Relaxed structures from a DFT study of these cases:
- (cyclopentadienyl)trimethoxohafnium adsorbed on a full inhibitor layer of aniline (bound by aniline → C6H6N* + ½ H2; 2.0 per nm²) on bare W(110)
- the reaction HfCp(OMe)3 → C8H13HfO3* + H* (by C-H scission; HfCp(OMe)3 = (cyclopentadienyl)trimethoxohafnium) at a full inhibitor layer of aniline (bound by aniline → C6H6N* + ½ H2; 2.0 per nm²) on bare W(110)
- (cyclopentadienyl)trimethoxohafnium adsorbed on a full inhibitor layer of aniline (bound by aniline → C6H6N* + ½ H2; 2.0 per nm²), less one molecule per cell, on bare W(110)
- the reaction HfCp(OMe)3 → C8H13HfO3* + H* (by C-H scission; HfCp(OMe)3 = (cyclopentadienyl)trimethoxohafnium) at a full inhibitor layer of aniline (bound by aniline → C6H6N* + ½ H2; 2.0 per nm²), less one molecule per cell, on bare W(110)

They can include metastable forms and reference structures, such as a clean host or a free molecule. Learned potentials proposed many of the starting structures, and made any amorphous part.

A slab (C26H32HfN3O3W84), relaxed in r2SCAN+rVV10 with the first 42 atoms held:
149
Lattice="12.9382 0 0 -5.9863 11.47 0 0 0 27.5" pbc="T T F"
W 3.862 0.273 6
W 11.586 0.819 6
W 6.373 1.365 6
W 1.159 1.912 6
W 8.883 2.458 6
W 3.669 3.004 6
W -1.545 3.55 6
W 6.179 4.096 6
W 0.965 4.643 6
W 8.69 5.189 6
W 3.476 5.735 6
W -1.738 6.281 6
W 5.986 6.827 6
W 0.772 7.374 6
W 8.497 7.92 6
W 3.283 8.466 6
W -1.931 9.012 6
W 5.793 9.558 6
W 0.579 10.104 6
W -4.635 10.651 6
W 3.09 11.197 6
W 0 0 8.235
W 7.724 0.546 8.235
W 2.51 1.092 8.235
W 10.235 1.639 8.235
W 5.021 2.185 8.235
W -0.193 2.731 8.235
W 7.531 3.277 8.235
W 2.317 3.823 8.235
W 10.042 4.37 8.235
W 4.828 4.916 8.235
W -0.386 5.462 8.235
W 7.338 6.008 8.235
W 2.124 6.554 8.235
W -3.09 7.101 8.235
W 4.635 7.647 8.235
W -0.579 8.193 8.235
W 7.145 8.739 8.235
W 1.931 9.285 8.235
W -3.283 9.832 8.235
W 4.441 10.378 8.235
W -0.772 10.924 8.235
W 6.378 1.341 10.449
W 8.869 2.475 10.443
W 3.852 0.261 10.5
W 11.591 0.832 10.476
W 1.174 1.907 10.503
W 3.689 3.008 10.506
W -1.563 3.546 10.477
W 6.183 4.081 10.467
W 0.942 4.63 10.452
W 8.692 5.215 10.459
W 3.478 5.723 10.479
W -1.716 6.274 10.45
W 5.966 6.816 10.486
W 0.775 7.377 10.453
W 8.482 7.947 10.452
W 3.299 8.484 10.468
W -1.952 8.995 10.485
W 5.795 9.583 10.495
W 0.574 10.088 10.467
W -4.637 10.665 10.479
W 3.1 11.208 10.475
W 7.508 3.272 12.533
W 7.695 0.522 12.608
W -0.433 5.452 12.636
W 7.369 5.976 12.649
W 2.143 6.581 12.577
W -3.098 7.007 12.625
W 7.152 8.724 12.597
W 1.985 9.28 12.616
W -0.723 10.868 12.602
W 2.561 1.048 12.709
W 10.164 1.652 12.69
W 5.036 2.142 12.683
W -0.186 2.753 12.746
W 2.231 3.924 12.709
W 10.078 4.371 12.704
W 4.674 7.644 12.661
W -0.501 8.15 12.675
W 4.465 10.376 12.697
W 0.021 0.026 12.755
W 4.959 4.895 12.82
W -3.271 9.866 12.8
N 3.757 1.838 14.396
N 9.931 3.075 14.44
N -0.551 6.887 14.412
C 8.662 7.161 14.545
C 3.768 3.25 14.637
C 2.593 5.424 14.574
C 3.97 6.052 14.585
C -1.827 7.481 14.619
C -4.411 8.646 14.589
C 10.92 2.118 14.737
C 10.452 0.743 14.813
C 2.509 3.959 14.819
C -2.958 6.594 14.775
C 5.481 11.156 14.759
C 0.318 1.417 14.884
C -0.623 2.521 14.898
H 9.056 2.834 14.901
H 7.812 6.571 14.924
H 4.012 7.121 14.871
C -1.959 8.921 14.88
C 12.858 0.042 14.963
C 5.023 3.87 14.99
H 7.553 8.99 14.968
C -3.277 9.468 15
H 4.187 1.292 15.14
C 5.095 5.275 15.072
H 1.825 5.97 15.131
H 0.153 7.148 15.098
H 5.203 10.167 15.132
H 1.328 1.626 15.215
H -2.808 5.615 15.215
H 1.5 9.19 15.175
H 9.511 0.537 15.314
H 5.855 3.25 15.304
H -1.132 9.455 15.345
H -0.409 3.392 15.511
H 5.949 5.769 15.513
H -5.404 10.826 15.471
H 1.8 3.588 15.554
H -3.422 10.359 15.598
H 8.03 4.505 15.926
H 2.982 9.621 16.05
C 1.888 9.641 16.108
O 1.413 10.945 16.23
O 7.667 2.574 16.52
C 7.963 3.909 16.845
H 1.563 9.017 16.953
O 4.981 1.164 17.136
H 2.942 0.899 17.186
Hf 6.904 0.968 17.339
H 3.498 2.572 17.375
H 8.927 3.982 17.363
H 7.186 4.351 17.48
C 3.722 1.53 17.628
H 3.672 1.418 18.717
H 3.215 10.761 18.688
H 9.441 1.947 18.929
C 2.453 11.436 19.047
C 8.565 1.366 19.175
H 0.72 10.08 19.418
C 1.134 11.077 19.425
C 7.325 1.878 19.634
C 6.437 0.789 19.796
H 7.097 2.918 19.819
H 5.412 0.849 20.126

A slab (C26H32HfN3O3W84), relaxed in r2SCAN+rVV10 with the first 42 atoms held:
149
Lattice="12.9382 0 0 -5.9863 11.47 0 0 0 27.5" pbc="T T F"
W 3.862 0.273 6
W 11.586 0.819 6
W 6.373 1.365 6
W 1.159 1.912 6
W 8.883 2.458 6
W 3.669 3.004 6
W -1.545 3.55 6
W 6.179 4.096 6
W 0.965 4.643 6
W 8.69 5.189 6
W 3.476 5.735 6
W -1.738 6.281 6
W 5.986 6.827 6
W 0.772 7.374 6
W 8.497 7.92 6
W 3.283 8.466 6
W -1.931 9.012 6
W 5.793 9.558 6
W 0.579 10.104 6
W -4.635 10.651 6
W 3.09 11.197 6
W 0 0 8.235
W 7.724 0.546 8.235
W 2.51 1.092 8.235
W 10.235 1.639 8.235
W 5.021 2.185 8.235
W -0.193 2.731 8.235
W 7.531 3.277 8.235
W 2.317 3.823 8.235
W 10.042 4.37 8.235
W 4.828 4.916 8.235
W -0.386 5.462 8.235
W 7.338 6.008 8.235
W 2.124 6.554 8.235
W -3.09 7.101 8.235
W 4.635 7.647 8.235
W -0.579 8.193 8.235
W 7.145 8.739 8.235
W 1.931 9.285 8.235
W -3.283 9.832 8.235
W 4.441 10.378 8.235
W -0.772 10.924 8.235
W 6.378 1.341 10.449
W 8.869 2.475 10.441
W 3.852 0.262 10.5
W 11.592 0.831 10.475
W 1.174 1.907 10.503
W 3.689 3.009 10.507
W -1.563 3.546 10.477
W 6.183 4.082 10.467
W 0.942 4.63 10.452
W 8.692 5.215 10.459
W 3.478 5.723 10.479
W -1.716 6.274 10.45
W 5.966 6.816 10.486
W 0.775 7.378 10.455
W 8.481 7.947 10.452
W 3.299 8.484 10.469
W -1.952 8.994 10.486
W 5.795 9.582 10.496
W 0.573 10.088 10.467
W -4.637 10.664 10.479
W 3.1 11.208 10.475
W 7.507 3.273 12.531
W 7.693 0.522 12.608
W -0.433 5.451 12.636
W 7.368 5.976 12.649
W 2.143 6.582 12.578
W -3.098 7.005 12.624
W 7.152 8.723 12.597
W 1.985 9.282 12.617
W -0.722 10.868 12.603
W 2.562 1.046 12.708
W 10.163 1.652 12.685
W 5.038 2.141 12.682
W -0.187 2.752 12.748
W 2.229 3.925 12.709
W 10.078 4.37 12.704
W 4.674 7.645 12.662
W -0.5 8.15 12.677
W 4.462 10.378 12.702
W 0.023 0.025 12.754
W 4.958 4.894 12.822
W -3.27 9.866 12.8
N 3.756 1.84 14.392
N 9.933 3.068 14.437
N -0.55 6.884 14.413
C 8.663 7.159 14.546
C 3.767 3.251 14.635
C 2.59 5.424 14.574
C 3.967 6.051 14.584
C -1.827 7.478 14.62
C -4.41 8.644 14.59
C 10.924 2.111 14.729
C 10.455 0.734 14.803
C 2.506 3.96 14.818
C -2.958 6.591 14.774
C 5.487 11.15 14.756
C 0.32 1.416 14.887
C -0.622 2.517 14.9
H 9.059 2.823 14.898
H 7.812 6.57 14.925
H 4.009 7.121 14.87
C -1.957 8.918 14.879
C 12.863 0.04 14.963
C 5.02 3.87 14.994
H 7.555 8.989 14.97
C -3.275 9.467 14.999
H 4.193 1.295 15.133
C 5.092 5.275 15.074
H 1.823 5.97 15.134
H 0.155 7.151 15.095
H 5.21 10.163 15.134
H 1.33 1.625 15.218
H -2.81 5.611 15.213
H 1.601 9.252 15.216
H 9.519 0.53 15.316
H 5.849 3.248 15.309
H -1.131 9.451 15.346
H -0.414 3.389 15.513
H 5.944 5.771 15.517
H -5.398 10.823 15.468
H 1.799 3.588 15.555
H -3.419 10.357 15.598
H 7.923 4.464 15.857
H 3.028 9.546 16.229
C 1.935 9.613 16.206
O 1.507 10.924 16.398
O 7.673 2.555 16.573
C 7.972 3.909 16.803
O 4.963 1.104 17.044
H 1.52 8.943 16.972
H 2.932 0.802 17.169
H 8.988 4.019 17.201
H 3.464 2.485 17.347
Hf 6.879 0.973 17.397
H 7.264 4.366 17.504
C 3.716 1.445 17.586
H 3.708 1.328 18.676
H 9.499 0.522 19.072
C 8.457 0.68 19.31
H 1.646 10.08 19.327
C 1.485 11.14 19.449
C 7.83 1.93 19.519
H 8.311 2.895 19.466
C 6.238 0.298 19.722
C 6.458 1.699 19.763
H 5.707 2.455 19.938
H -0.697 11.27 19.856

A slab (C26H32HfN3O3W84), relaxed in r2SCAN+rVV10 with the first 42 atoms held:
149
Lattice="12.9382 0 0 -5.9863 11.47 0 0 0 27.5" pbc="T T F"
W 3.862 0.273 6
W 11.586 0.819 6
W 6.373 1.365 6
W 1.159 1.912 6
W 8.883 2.458 6
W 3.669 3.004 6
W -1.545 3.55 6
W 6.179 4.096 6
W 0.965 4.643 6
W 8.69 5.189 6
W 3.476 5.735 6
W -1.738 6.281 6
W 5.986 6.827 6
W 0.772 7.374 6
W 8.497 7.92 6
W 3.283 8.466 6
W -1.931 9.012 6
W 5.793 9.558 6
W 0.579 10.104 6
W -4.635 10.651 6
W 3.09 11.197 6
W 0 0 8.235
W 7.724 0.546 8.235
W 2.51 1.092 8.235
W 10.235 1.639 8.235
W 5.021 2.185 8.235
W -0.193 2.731 8.235
W 7.531 3.277 8.235
W 2.317 3.823 8.235
W 10.042 4.37 8.235
W 4.828 4.916 8.235
W -0.386 5.462 8.235
W 7.338 6.008 8.235
W 2.124 6.554 8.235
W -3.09 7.101 8.235
W 4.635 7.647 8.235
W -0.579 8.193 8.235
W 7.145 8.739 8.235
W 1.931 9.285 8.235
W -3.283 9.832 8.235
W 4.441 10.378 8.235
W -0.772 10.924 8.235
W 6.374 1.338 10.445
W 8.868 2.476 10.436
W 0.943 4.632 10.448
W -1.716 6.273 10.444
W 8.476 7.947 10.446
W 3.854 0.258 10.499
W 11.59 0.834 10.466
W 1.175 1.905 10.497
W 3.689 3.006 10.502
W -1.564 3.546 10.473
W 6.181 4.083 10.464
W 8.691 5.214 10.453
W 3.474 5.727 10.484
W 5.963 6.814 10.485
W 0.789 7.397 10.476
W 3.301 8.482 10.482
W -1.953 8.992 10.48
W 5.789 9.578 10.491
W 0.574 10.082 10.479
W -4.637 10.664 10.47
W 3.089 11.189 10.488
W 7.507 3.279 12.531
W 7.676 0.54 12.581
W -0.437 5.446 12.628
W 7.365 5.974 12.645
W 2.141 6.575 12.581
W -3.113 7 12.608
W 7.154 8.729 12.585
W -0.737 10.869 12.591
W 0.027 0.021 12.737
W 2.559 1.039 12.708
W 10.173 1.656 12.669
W 5.022 2.149 12.686
W -0.182 2.753 12.739
W 2.247 3.901 12.697
W 10.076 4.374 12.7
W 4.674 7.609 12.679
W -0.524 8.152 12.669
W 4.471 10.411 12.685
W 4.962 4.91 12.819
W -3.274 9.857 12.789
W 1.946 9.304 12.887
H 3.75 9.01 13.745
N 3.765 1.771 14.413
N 9.966 3.072 14.429
N -0.572 6.847 14.377
C 8.648 7.138 14.526
C 2.617 5.352 14.561
C 3.978 6.006 14.629
C -1.842 7.44 14.597
C -4.412 8.624 14.57
C 10.969 2.114 14.692
C 3.783 3.178 14.651
C -2.976 6.558 14.748
C 10.504 0.73 14.752
C 2.53 3.895 14.807
C 5.538 11.149 14.752
C 0.36 1.422 14.865
C -0.583 2.523 14.893
H 9.099 2.852 14.912
H 7.796 6.55 14.909
C -1.962 8.879 14.858
H 7.55 8.978 14.937
C 12.901 0.05 14.953
C 5.039 3.806 14.976
H 4.008 7.049 14.987
H 0.129 7.15 15.049
C -3.275 9.438 14.985
C 5.108 5.213 15.077
H 1.808 5.871 15.076
C 1.57 9.484 15.105
H 4.169 1.203 15.153
H 1.37 1.627 15.197
H -2.835 5.58 15.196
H 5.258 10.183 15.165
H 9.58 0.536 15.285
H 5.88 3.192 15.282
H -1.132 9.398 15.325
H 7.019 0.175 15.361
H -5.351 10.835 15.446
H -0.382 3.388 15.518
H 1.811 3.531 15.535
H 5.964 5.688 15.532
H -3.412 10.32 15.596
C 1.056 10.642 15.781
H 1.777 7.428 15.988
C 1.397 8.436 16.077
H 6.171 7.693 16.459
O 4.495 8.873 16.6
C 0.501 10.297 17.044
H 8.328 1.883 17.086
C 5.724 8.445 17.12
C 0.7 8.911 17.225
H 6.432 9.28 17.204
H 10.077 2.121 17.305
Hf 2.949 9.845 17.333
O 9.402 0.219 17.666
C 9.199 1.595 17.695
H 0.042 10.976 17.752
H 5.602 8 18.116
H 0.412 8.326 18.087
H 9.021 1.937 18.72
O 2.989 9.132 19.113
H 1.455 8.376 20.261
C 2.519 8.634 20.323
H 3.071 7.732 20.607
H 2.643 9.376 21.119

A slab (C26H32HfN3O3W84), relaxed in r2SCAN+rVV10 with the first 42 atoms held:
149
Lattice="12.9382 0 0 -5.9863 11.47 0 0 0 27.5" pbc="T T F"
W 3.862 0.273 6
W 11.586 0.819 6
W 6.373 1.365 6
W 1.159 1.912 6
W 8.883 2.458 6
W 3.669 3.004 6
W -1.545 3.55 6
W 6.179 4.096 6
W 0.965 4.643 6
W 8.69 5.189 6
W 3.476 5.735 6
W -1.738 6.281 6
W 5.986 6.827 6
W 0.772 7.374 6
W 8.497 7.92 6
W 3.283 8.466 6
W -1.931 9.012 6
W 5.793 9.558 6
W 0.579 10.104 6
W -4.635 10.651 6
W 3.09 11.197 6
W 0 0 8.235
W 7.724 0.546 8.235
W 2.51 1.092 8.235
W 10.235 1.639 8.235
W 5.021 2.185 8.235
W -0.193 2.731 8.235
W 7.531 3.277 8.235
W 2.317 3.823 8.235
W 10.042 4.37 8.235
W 4.828 4.916 8.235
W -0.386 5.462 8.235
W 7.338 6.008 8.235
W 2.124 6.554 8.235
W -3.09 7.101 8.235
W 4.635 7.647 8.235
W -0.579 8.193 8.235
W 7.145 8.739 8.235
W 1.931 9.285 8.235
W -3.283 9.832 8.235
W 4.441 10.378 8.235
W -0.772 10.924 8.235
W 6.375 1.338 10.445
W 8.868 2.476 10.436
W 0.943 4.631 10.448
W -1.716 6.274 10.444
W 8.476 7.948 10.446
W 3.854 0.258 10.498
W 11.589 0.834 10.466
W 1.175 1.905 10.497
W 3.69 3.006 10.502
W -1.563 3.546 10.474
W 6.182 4.083 10.463
W 8.691 5.215 10.454
W 3.474 5.726 10.483
W 5.963 6.813 10.484
W 0.789 7.397 10.475
W 3.301 8.481 10.482
W -1.954 8.993 10.479
W 5.789 9.579 10.49
W 0.573 10.082 10.479
W -4.638 10.664 10.47
W 3.089 11.189 10.488
W 7.508 3.277 12.53
W 7.676 0.54 12.583
W -0.436 5.446 12.628
W 7.364 5.975 12.645
W 2.14 6.574 12.58
W -3.113 7.001 12.608
W 7.153 8.728 12.585
W -0.736 10.87 12.59
W 0.027 0.02 12.737
W 2.56 1.039 12.708
W 10.171 1.657 12.669
W 5.023 2.149 12.686
W -0.181 2.752 12.739
W 2.249 3.9 12.696
W 10.077 4.374 12.701
W 4.674 7.609 12.679
W -0.525 8.152 12.669
W 4.472 10.408 12.684
W 4.964 4.91 12.817
W -3.274 9.858 12.789
W 1.946 9.303 12.887
H 3.748 9.009 13.746
N 3.768 1.769 14.416
N 9.971 3.073 14.431
N -0.57 6.844 14.377
C 8.649 7.136 14.526
C 2.626 5.351 14.558
C 3.987 6.005 14.628
C -1.841 7.438 14.597
C -4.409 8.623 14.571
C 10.973 2.115 14.694
C 3.789 3.175 14.656
C -2.975 6.555 14.747
C 5.541 11.149 14.749
C 10.508 0.731 14.753
C 2.536 3.894 14.807
C 0.364 1.421 14.865
C -0.579 2.523 14.893
H 9.105 2.854 14.916
H 7.796 6.55 14.909
C -1.96 8.875 14.86
H 7.552 8.977 14.935
C 12.904 0.049 14.952
C 5.045 3.803 14.977
H 4.017 7.047 14.985
H 0.13 7.145 15.05
C -3.272 9.436 14.986
C 5.116 5.21 15.075
H 1.816 5.872 15.069
C 1.567 9.478 15.104
H 4.175 1.199 15.153
H 1.374 1.625 15.198
H -2.835 5.577 15.196
H 5.26 10.183 15.161
H 9.585 0.536 15.287
H 5.888 3.189 15.279
H -1.129 9.394 15.328
H 6.999 0.163 15.364
H -5.348 10.833 15.445
H -0.377 3.387 15.518
H 1.815 3.532 15.533
H 5.973 5.685 15.53
H -3.408 10.318 15.598
C 1.043 10.63 15.783
H 1.789 7.422 15.981
C 1.403 8.427 16.074
H 6.179 7.703 16.479
O 4.499 8.88 16.603
C 0.492 10.278 17.046
H 8.289 1.871 17.051
C 5.734 8.471 17.124
C 0.702 8.894 17.224
H 6.44 9.311 17.179
H 10.029 2.135 17.312
Hf 2.945 9.843 17.332
O 9.372 0.224 17.659
C 9.149 1.596 17.682
H 0.029 10.952 17.755
H 5.624 8.053 18.132
H 0.417 8.304 18.084
H 8.941 1.938 18.701
O 2.988 9.14 19.116
H 1.472 8.309 20.236
C 2.507 8.66 20.329
H 3.119 7.821 20.676
H 2.534 9.444 21.093

A slab (C20H26HfN2O3W84), relaxed in r2SCAN+rVV10 with the first 42 atoms held:
136
Lattice="12.9382 0 0 -5.9863 11.47 0 0 0 25" pbc="T T F"
W 3.862 0.273 6
W 11.586 0.819 6
W 6.373 1.365 6
W 1.159 1.912 6
W 8.883 2.458 6
W 3.669 3.004 6
W -1.545 3.55 6
W 6.179 4.096 6
W 0.965 4.643 6
W 8.69 5.189 6
W 3.476 5.735 6
W -1.738 6.281 6
W 5.986 6.827 6
W 0.772 7.374 6
W 8.497 7.92 6
W 3.283 8.466 6
W -1.931 9.012 6
W 5.793 9.558 6
W 0.579 10.104 6
W -4.635 10.651 6
W 3.09 11.197 6
W 0 0 8.235
W 7.724 0.546 8.235
W 2.51 1.092 8.235
W 10.235 1.639 8.235
W 5.021 2.185 8.235
W -0.193 2.731 8.235
W 7.531 3.277 8.235
W 2.317 3.823 8.235
W 10.042 4.37 8.235
W 4.828 4.916 8.235
W -0.386 5.462 8.235
W 7.338 6.008 8.235
W 2.124 6.554 8.235
W -3.09 7.101 8.235
W 4.635 7.647 8.235
W -0.579 8.193 8.235
W 7.145 8.739 8.235
W 1.931 9.285 8.235
W -3.283 9.832 8.235
W 4.441 10.378 8.235
W -0.772 10.924 8.235
W 8.865 2.481 10.437
W 6.184 4.08 10.448
W 0.938 4.629 10.444
W 0.794 7.373 10.412
W 3.852 0.257 10.512
W 11.586 0.829 10.476
W 6.362 1.327 10.456
W 1.163 1.904 10.502
W 3.68 3.004 10.502
W -1.572 3.541 10.467
W 8.703 5.226 10.472
W 3.476 5.72 10.475
W -1.738 6.278 10.452
W 5.975 6.817 10.481
W 8.512 7.943 10.49
W 3.297 8.472 10.475
W -1.946 9.018 10.496
W 5.8 9.577 10.498
W 0.584 10.086 10.45
W -4.63 10.667 10.488
W 3.094 11.202 10.474
W 7.49 3.264 12.517
W 7.705 0.518 12.591
W -0.427 5.435 12.578
W 7.356 6.014 12.606
W 2.084 6.582 12.593
W -0.501 8.126 12.564
W 7.147 8.717 12.599
W 1.97 9.277 12.619
W 2.532 1.072 12.694
W 10.156 1.664 12.672
W 5.022 2.158 12.654
W -0.201 2.744 12.749
W 2.226 3.92 12.711
W 10.079 4.408 12.679
W 4.672 7.637 12.671
W 4.442 10.372 12.703
W 0 0.008 12.759
W 4.957 4.887 12.773
W -3.067 7.086 12.816
W -3.285 9.869 12.795
W -0.693 10.826 12.767
N 3.78 1.814 14.384
N 9.91 3.147 14.415
C 2.72 5.419 14.545
C 4.097 6.03 14.548
C 3.832 3.218 14.643
C 10.858 2.154 14.728
C 10.358 0.793 14.806
C 2.59 3.963 14.814
H 4.15 7.099 14.848
C 5.359 11.182 14.754
C 0.231 1.391 14.933
C -0.675 2.519 14.898
H 9.023 2.967 14.878
C 5.106 3.825 14.945
O -3.057 7.234 14.866
O -0.678 10.75 14.908
C 12.735 0.032 14.982
C 5.227 5.234 14.999
O -3.13 9.821 14.957
H 6.685 0.805 15.123
H 4.205 1.205 15.082
H 1.969 6.018 15.066
Hf -1.412 8.623 15.084
H 5.051 10.199 15.126
H 5.938 3.193 15.24
H 9.416 0.605 15.312
H 1.238 1.606 15.265
H 6.107 5.709 15.411
H 7.999 7.942 15.366
H -5.55 10.747 15.404
H -0.447 3.384 15.516
H 1.887 3.622 15.571
H 8.281 6.197 15.605
H 1.275 10.674 15.641
C 0.399 11.336 15.615
H 2.3 0.181 15.745
H 0.169 5.902 15.67
C 8.735 7.193 15.687
H 1.588 8.185 16.037
C -3.339 10.673 16.067
C -0.116 6.756 16.267
C 0.618 7.956 16.457
H 6.076 0.099 16.642
H -2.405 10.819 16.623
H 9.013 7.381 16.729
H -4.073 10.226 16.748
H -2.09 6.107 17.01
C -1.319 6.86 16.987
C -0.15 8.793 17.297
C -1.36 8.128 17.609
H 0.144 9.762 17.665
H -2.146 8.506 18.246

A slab (C20H26HfN2O3W84), relaxed in r2SCAN+rVV10 with the first 42 atoms held:
136
Lattice="12.9382 0 0 -5.9863 11.47 0 0 0 25" pbc="T T F"
W 3.862 0.273 6
W 11.586 0.819 6
W 6.373 1.365 6
W 1.159 1.912 6
W 8.883 2.458 6
W 3.669 3.004 6
W -1.545 3.55 6
W 6.179 4.096 6
W 0.965 4.643 6
W 8.69 5.189 6
W 3.476 5.735 6
W -1.738 6.281 6
W 5.986 6.827 6
W 0.772 7.374 6
W 8.497 7.92 6
W 3.283 8.466 6
W -1.931 9.012 6
W 5.793 9.558 6
W 0.579 10.104 6
W -4.635 10.651 6
W 3.09 11.197 6
W 0 0 8.235
W 7.724 0.546 8.235
W 2.51 1.092 8.235
W 10.235 1.639 8.235
W 5.021 2.185 8.235
W -0.193 2.731 8.235
W 7.531 3.277 8.235
W 2.317 3.823 8.235
W 10.042 4.37 8.235
W 4.828 4.916 8.235
W -0.386 5.462 8.235
W 7.338 6.008 8.235
W 2.124 6.554 8.235
W -3.09 7.101 8.235
W 4.635 7.647 8.235
W -0.579 8.193 8.235
W 7.145 8.739 8.235
W 1.931 9.285 8.235
W -3.283 9.832 8.235
W 4.441 10.378 8.235
W -0.772 10.924 8.235
W 8.864 2.481 10.437
W 6.184 4.08 10.448
W 0.938 4.628 10.443
W 0.794 7.373 10.412
W 3.852 0.256 10.512
W 11.586 0.829 10.475
W 6.362 1.327 10.456
W 1.163 1.904 10.502
W 3.68 3.005 10.501
W -1.572 3.541 10.467
W 8.703 5.226 10.472
W 3.476 5.72 10.475
W -1.737 6.278 10.452
W 5.974 6.817 10.481
W 8.513 7.943 10.49
W 3.297 8.472 10.475
W -1.945 9.017 10.497
W 5.8 9.578 10.498
W 0.584 10.086 10.45
W -4.63 10.667 10.489
W 3.094 11.202 10.474
W 7.489 3.264 12.517
W 7.706 0.518 12.591
W -0.427 5.431 12.575
W 7.357 6.015 12.606
W 2.083 6.582 12.592
W -0.501 8.126 12.568
W 7.147 8.718 12.599
W 1.97 9.278 12.62
W 2.533 1.074 12.694
W 10.155 1.665 12.67
W 5.022 2.159 12.654
W -0.201 2.742 12.748
W 2.226 3.92 12.71
W 10.077 4.409 12.677
W 4.671 7.638 12.671
W 4.441 10.373 12.703
W 0 0.008 12.759
W 4.957 4.889 12.773
W -3.066 7.087 12.818
W -3.286 9.871 12.796
W -0.692 10.827 12.767
N 3.779 1.815 14.385
N 9.914 3.148 14.413
C 2.718 5.42 14.544
C 4.094 6.03 14.548
C 3.83 3.219 14.644
C 10.863 2.156 14.724
C 10.361 0.795 14.803
C 2.588 3.964 14.813
H 4.147 7.099 14.849
C 5.36 11.182 14.752
C 0.234 1.389 14.934
C -0.67 2.519 14.898
H 9.029 2.969 14.88
C 5.103 3.826 14.946
O -3.057 7.24 14.868
O -0.68 10.758 14.909
C 12.737 0.031 14.982
C 5.224 5.235 15
O -3.133 9.829 14.958
H 6.685 0.811 15.122
H 4.204 1.205 15.082
H 1.967 6.018 15.066
Hf -1.415 8.635 15.088
H 5.05 10.199 15.123
H 5.936 3.195 15.241
H 9.421 0.609 15.313
H 1.241 1.604 15.267
H 6.104 5.71 15.413
H 8.014 7.975 15.384
H -5.551 10.745 15.407
H -0.443 3.383 15.517
H 1.883 3.622 15.568
H 8.256 6.218 15.573
H 1.272 10.68 15.642
C 0.398 11.343 15.615
H 0.178 5.923 15.674
C 8.732 7.201 15.684
H 2.291 0.185 15.752
H 1.583 8.213 16.049
C -3.341 10.679 16.071
C -0.113 6.773 16.272
C 0.614 7.978 16.466
H 6.075 0.108 16.642
H -2.407 10.829 16.623
H 9.012 7.352 16.732
H -4.07 10.225 16.753
H -2.086 6.113 17.005
C -1.318 6.87 16.988
C -0.161 8.809 17.307
C -1.369 8.137 17.611
H 0.126 9.779 17.676
H -2.16 8.51 18.246

A slab (C20H26HfN2O3W84), relaxed in r2SCAN+rVV10 with the first 42 atoms held:
136
Lattice="12.9382 0 0 -5.9863 11.47 0 0 0 25" pbc="T T F"
W 3.862 0.273 6
W 11.586 0.819 6
W 6.373 1.365 6
W 1.159 1.912 6
W 8.883 2.458 6
W 3.669 3.004 6
W -1.545 3.55 6
W 6.179 4.096 6
W 0.965 4.643 6
W 8.69 5.189 6
W 3.476 5.735 6
W -1.738 6.281 6
W 5.986 6.827 6
W 0.772 7.374 6
W 8.497 7.92 6
W 3.283 8.466 6
W -1.931 9.012 6
W 5.793 9.558 6
W 0.579 10.104 6
W -4.635 10.651 6
W 3.09 11.197 6
W 0 0 8.235
W 7.724 0.546 8.235
W 2.51 1.092 8.235
W 10.235 1.639 8.235
W 5.021 2.185 8.235
W -0.193 2.731 8.235
W 7.531 3.277 8.235
W 2.317 3.823 8.235
W 10.042 4.37 8.235
W 4.828 4.916 8.235
W -0.386 5.462 8.235
W 7.338 6.008 8.235
W 2.124 6.554 8.235
W -3.09 7.101 8.235
W 4.635 7.647 8.235
W -0.579 8.193 8.235
W 7.145 8.739 8.235
W 1.931 9.285 8.235
W -3.283 9.832 8.235
W 4.441 10.378 8.235
W -0.772 10.924 8.235
W 8.87 2.477 10.438
W 6.181 4.075 10.443
W 0.777 7.373 10.44
W 3.859 0.267 10.506
W 11.594 0.833 10.474
W 6.37 1.328 10.453
W 1.172 1.907 10.508
W 3.679 3.002 10.503
W -1.561 3.557 10.489
W 0.929 4.631 10.458
W 8.698 5.212 10.46
W 3.463 5.724 10.472
W -1.735 6.28 10.497
W 5.964 6.811 10.468
W 8.496 7.924 10.461
W 3.298 8.483 10.471
W -1.941 9.023 10.493
W 5.797 9.578 10.492
W 0.58 10.091 10.456
W -4.624 10.668 10.479
W 3.104 11.206 10.48
W 7.506 3.263 12.511
W 7.721 0.526 12.576
W 7.339 5.994 12.605
W 2.14 6.556 12.559
W -0.484 8.163 12.61
W 7.112 8.704 12.551
W 2.003 9.291 12.61
W 2.572 1.041 12.738
W 10.183 1.682 12.689
W 5.021 2.163 12.655
W -0.18 2.76 12.749
W 2.24 3.908 12.711
W 10.064 4.418 12.708
W -0.404 5.513 12.733
W -3.183 7.131 12.702
W 4.66 7.636 12.667
W -3.253 9.839 12.692
W 4.46 10.403 12.731
W -5.946 11.461 12.745
W 4.964 4.891 12.76
W -0.708 10.84 12.767
H -2.256 5.774 13.762
N 3.805 1.785 14.401
N 9.985 3.049 14.435
O -3.37 8.437 14.545
C 2.74 5.381 14.564
C 4.112 6.004 14.556
C -0.295 6.983 14.647
C 10.994 2.099 14.698
C 3.863 3.183 14.653
C 10.522 0.707 14.774
C 2.626 3.927 14.814
H 1.625 8.189 14.821
C 5.557 11.122 14.769
C 0.381 1.39 14.902
C -0.556 2.5 14.907
H 9.126 2.839 14.932
C 5.141 3.797 14.921
H 4.162 7.073 14.856
O -0.471 11.016 14.93
C 12.926 0.019 14.982
C 5.257 5.212 14.978
H 7.523 8.339 14.954
H 4.268 1.168 15.067
H 1.975 5.944 15.101
H 6.989 0.95 15.229
H 1.396 1.6 15.22
H 5.982 3.173 15.208
Hf -1.496 9.187 15.209
H 5.272 10.143 15.159
H 9.616 0.52 15.345
C 0.682 7.87 15.266
H 6.144 5.684 15.386
H 1.527 10.73 15.43
H -5.306 10.783 15.417
H -0.353 3.355 15.546
C 8.491 8.235 15.471
H 1.913 3.578 15.556
C 0.697 11.429 15.607
H -2.112 6.12 15.663
C -1.235 6.747 15.736
H 8.547 7.215 15.861
H -4.361 8.961 16.28
C 0.319 8.181 16.597
H 6.487 0.03 16.684
O -2.424 10.132 16.655
C -0.852 7.435 16.895
H 2.362 0.282 17.072
H 4.105 0.589 17.168
H 0.871 8.815 17.275
C -2.662 11.309 17.359
H -1.376 7.434 17.841
H -2.684 11.118 18.438
